Relaxed structures: V11Mo

In V11Mo, every V atom was replaced by Nb, Hf or Ta. Each began in the structure of V11Mo, and the atoms and the lattice relaxed within its symmetry.

V11Mo (Immm), relaxed in SOGGA11 (VASP):
{"group": "Immm", "cell": {"a": 4.319, "b": 6.124, "c": 13.017}, "sites": [["Mo", "2d", 0, 0.5, 0], ["V", "2a", 0, 0, 0], ["V", "4h", 0, 0.2472, 0.5], ["V", "4i", 0, 0, 0.3283], ["V", "4j", 0, 0.5, 0.3332], ["V", "8l", 0, 0.251, 0.1649]]}

V11Mo (Immm), relaxed in HSE12s (our DFT code) (doubtful: it relaxed to a cell whose proportions differ from the given one's by over 8%):
{"group": "Immm", "cell": {"a": 3.907, "b": 6.069, "c": 13.366}, "sites": [["Mo", "2d", 0, 0.5, 0], ["V", "2a", 0, 0, 0], ["V", "4h", 0, 0.2539, 0.5], ["V", "4i", 0, 0, 0.3267], ["V", "4j", 0, 0.5, 0.3291], ["V", "8l", 0, 0.2493, 0.1647]]}

V11Mo (Immm), relaxed in HSE06 (our DFT code) (doubtful: it relaxed to a cell whose proportions differ from the given one's by over 8%):
{"group": "Immm", "cell": {"a": 3.942, "b": 6.073, "c": 13.299}, "sites": [["Mo", "2d", 0, 0.5, 0], ["V", "2a", 0, 0, 0], ["V", "4h", 0, 0.2532, 0.5], ["V", "4i", 0, 0, 0.3262], ["V", "4j", 0, 0.5, 0.3285], ["V", "8l", 0, 0.2491, 0.1644]]}

Nb11Mo (Immm), relaxed in PBEsol (our DFT code):
{"group": "Immm", "cell": {"a": 4.609, "b": 6.523, "c": 13.805}, "sites": [["Mo", "2d", 0, 0.5, 0], ["Nb", "2a", 0, 0, 0], ["Nb", "4h", 0, 0.2447, 0.5], ["Nb", "4i", 0, 0, 0.3325], ["Nb", "4j", 0, 0.5, 0.3342], ["Nb", "8l", 0, 0.2528, 0.1641]]}

Nb11Mo (Immm), relaxed in SOGGA11 (VASP) (doubtful: it relaxed to a cell whose proportions differ from the given one's by over 8%):
{"group": "Immm", "cell": {"a": 4.814, "b": 6.564, "c": 13.302}, "sites": [["Mo", "2d", 0, 0.5, 0], ["Nb", "2a", 0, 0, 0], ["Nb", "4h", 0, 0.2442, 0.5], ["Nb", "4i", 0, 0, 0.3335], ["Nb", "4j", 0, 0.5, 0.3346], ["Nb", "8l", 0, 0.2537, 0.1638]]}

Nb11Mo (Immm), relaxed in HSE12s (our DFT code):
{"group": "Immm", "cell": {"a": 4.453, "b": 6.6, "c": 14.379}, "sites": [["Mo", "2d", 0, 0.5, 0], ["Nb", "2a", 0, 0, 0], ["Nb", "4h", 0, 0.2419, 0.5], ["Nb", "4i", 0, 0, 0.3305], ["Nb", "4j", 0, 0.5, 0.3329], ["Nb", "8l", 0, 0.2531, 0.1623]]}

Nb11Mo (Immm), relaxed in HSE06 (our DFT code):
{"group": "Immm", "cell": {"a": 4.458, "b": 6.6, "c": 14.365}, "sites": [["Mo", "2d", 0, 0.5, 0], ["Nb", "2a", 0, 0, 0], ["Nb", "4h", 0, 0.2424, 0.5], ["Nb", "4i", 0, 0, 0.3306], ["Nb", "4j", 0, 0.5, 0.3328], ["Nb", "8l", 0, 0.2529, 0.1625]]}

Hf11Mo (Immm), relaxed in PBEsol (our DFT code):
{"group": "Immm", "cell": {"a": 4.766, "b": 7.323, "c": 14.421}, "sites": [["Hf", "2a", 0, 0, 0], ["Hf", "4h", 0, 0.2216, 0.5], ["Hf", "4i", 0, 0, 0.3059], ["Hf", "4j", 0, 0.5, 0.3385], ["Hf", "8l", 0, 0.2813, 0.1508], ["Mo", "2d", 0, 0.5, 0]]}

Hf11Mo (Immm), relaxed in SOGGA11 (VASP):
{"group": "Immm", "cell": {"a": 4.907, "b": 7.531, "c": 14.789}, "sites": [["Hf", "2a", 0, 0, 0], ["Hf", "4h", 0, 0.2167, 0.5], ["Hf", "4i", 0, 0, 0.3046], ["Hf", "4j", 0, 0.5, 0.339], ["Hf", "8l", 0, 0.2852, 0.1478], ["Mo", "2d", 0, 0.5, 0]]}

Hf11Mo (Immm), relaxed in HSE12s (our DFT code):
{"group": "Immm", "cell": {"a": 4.888, "b": 7.445, "c": 14.687}, "sites": [["Hf", "2a", 0, 0, 0], ["Hf", "4h", 0, 0.2162, 0.5], ["Hf", "4i", 0, 0, 0.3057], ["Hf", "4j", 0, 0.5, 0.339], ["Hf", "8l", 0, 0.2845, 0.1484], ["Mo", "2d", 0, 0.5, 0]]}

Hf11Mo (Immm), relaxed in HSE06 (our DFT code):
{"group": "Immm", "cell": {"a": 4.869, "b": 7.441, "c": 14.661}, "sites": [["Hf", "2a", 0, 0, 0], ["Hf", "4h", 0, 0.2163, 0.5], ["Hf", "4i", 0, 0, 0.3054], ["Hf", "4j", 0, 0.5, 0.3393], ["Hf", "8l", 0, 0.2843, 0.1485], ["Mo", "2d", 0, 0.5, 0]]}

Ta11Mo (Immm), relaxed in PBEsol (our DFT code):
{"group": "Immm", "cell": {"a": 4.612, "b": 6.548, "c": 13.858}, "sites": [["Mo", "2d", 0, 0.5, 0], ["Ta", "2a", 0, 0, 0], ["Ta", "4h", 0, 0.2426, 0.5], ["Ta", "4i", 0, 0, 0.3296], ["Ta", "4j", 0, 0.5, 0.3341], ["Ta", "8l", 0, 0.2535, 0.1635]]}

Ta11Mo (Immm), relaxed in SOGGA11 (VASP):
{"group": "Immm", "cell": {"a": 4.682, "b": 6.661, "c": 14.092}, "sites": [["Mo", "2d", 0, 0.5, 0], ["Ta", "2a", 0, 0, 0], ["Ta", "4h", 0, 0.2402, 0.5], ["Ta", "4i", 0, 0, 0.3284], ["Ta", "4j", 0, 0.5, 0.3341], ["Ta", "8l", 0, 0.2545, 0.1621]]}

Ta11Mo (Immm), relaxed in HSE12s (our DFT code):
{"group": "Immm", "cell": {"a": 4.636, "b": 6.618, "c": 13.977}, "sites": [["Mo", "2d", 0, 0.5, 0], ["Ta", "2a", 0, 0, 0], ["Ta", "4h", 0, 0.2385, 0.5], ["Ta", "4i", 0, 0, 0.3266], ["Ta", "4j", 0, 0.5, 0.3329], ["Ta", "8l", 0, 0.2547, 0.1612]]}

Ta11Mo (Immm), relaxed in HSE06 (our DFT code):
{"group": "Immm", "cell": {"a": 4.635, "b": 6.613, "c": 13.98}, "sites": [["Mo", "2d", 0, 0.5, 0], ["Ta", "2a", 0, 0, 0], ["Ta", "4h", 0, 0.2393, 0.5], ["Ta", "4i", 0, 0, 0.3266], ["Ta", "4j", 0, 0.5, 0.3327], ["Ta", "8l", 0, 0.2542, 0.1614]]}

Nb11Mo (Immm), held on the lattice of V11Mo, relaxed in r2SCAN (our DFT code):
{"group": "Immm", "cell": {"a": 4.218, "b": 5.991, "c": 12.761}, "sites": [["Mo", "2d", 0, 0.5, 0], ["Nb", "2a", 0, 0, 0], ["Nb", "4h", 0, 0.2482, 0.5], ["Nb", "4i", 0, 0, 0.334], ["Nb", "4j", 0, 0.5, 0.3335], ["Nb", "8l", 0, 0.251, 0.1659]]}

Nb11Mo (Immm), held on the lattice of V11Mo, relaxed in PBEsol (our DFT code):
{"group": "Immm", "cell": {"a": 4.192, "b": 5.945, "c": 12.643}, "sites": [["Mo", "2d", 0, 0.5, 0], ["Nb", "2a", 0, 0, 0], ["Nb", "4h", 0, 0.2485, 0.5], ["Nb", "4i", 0, 0, 0.3341], ["Nb", "4j", 0, 0.5, 0.3335], ["Nb", "8l", 0, 0.2508, 0.166]]}

Nb11Mo (Immm), held on the lattice of V11Mo, relaxed in SOGGA11 (VASP):
{"group": "Immm", "cell": {"a": 4.319, "b": 6.124, "c": 13.017}, "sites": [["Mo", "2d", 0, 0.5, 0], ["Nb", "2a", 0, 0, 0], ["Nb", "4h", 0, 0.2477, 0.5], ["Nb", "4i", 0, 0, 0.334], ["Nb", "4j", 0, 0.5, 0.3335], ["Nb", "8l", 0, 0.2512, 0.1657]]}

Nb11Mo (Immm), held on the lattice of V11Mo, relaxed in HSE12s (our DFT code) (doubtful: it relaxed to a cell whose proportions differ from the given one's by over 8%):
{"group": "Immm", "cell": {"a": 3.908, "b": 6.069, "c": 13.365}, "sites": [["Mo", "2d", 0, 0.5, 0], ["Nb", "2a", 0, 0, 0], ["Nb", "4h", 0, 0.2478, 0.5], ["Nb", "4i", 0, 0, 0.334], ["Nb", "4j", 0, 0.5, 0.3333], ["Nb", "8l", 0, 0.2509, 0.1659]]}

Nb11Mo (Immm), held on the lattice of V11Mo, relaxed in HSE06 (our DFT code) (doubtful: it relaxed to a cell whose proportions differ from the given one's by over 8%):
{"group": "Immm", "cell": {"a": 3.942, "b": 6.073, "c": 13.296}, "sites": [["Mo", "2d", 0, 0.5, 0], ["Nb", "2a", 0, 0, 0], ["Nb", "4h", 0, 0.2479, 0.5], ["Nb", "4i", 0, 0, 0.334], ["Nb", "4j", 0, 0.5, 0.3333], ["Nb", "8l", 0, 0.2509, 0.1659]]}
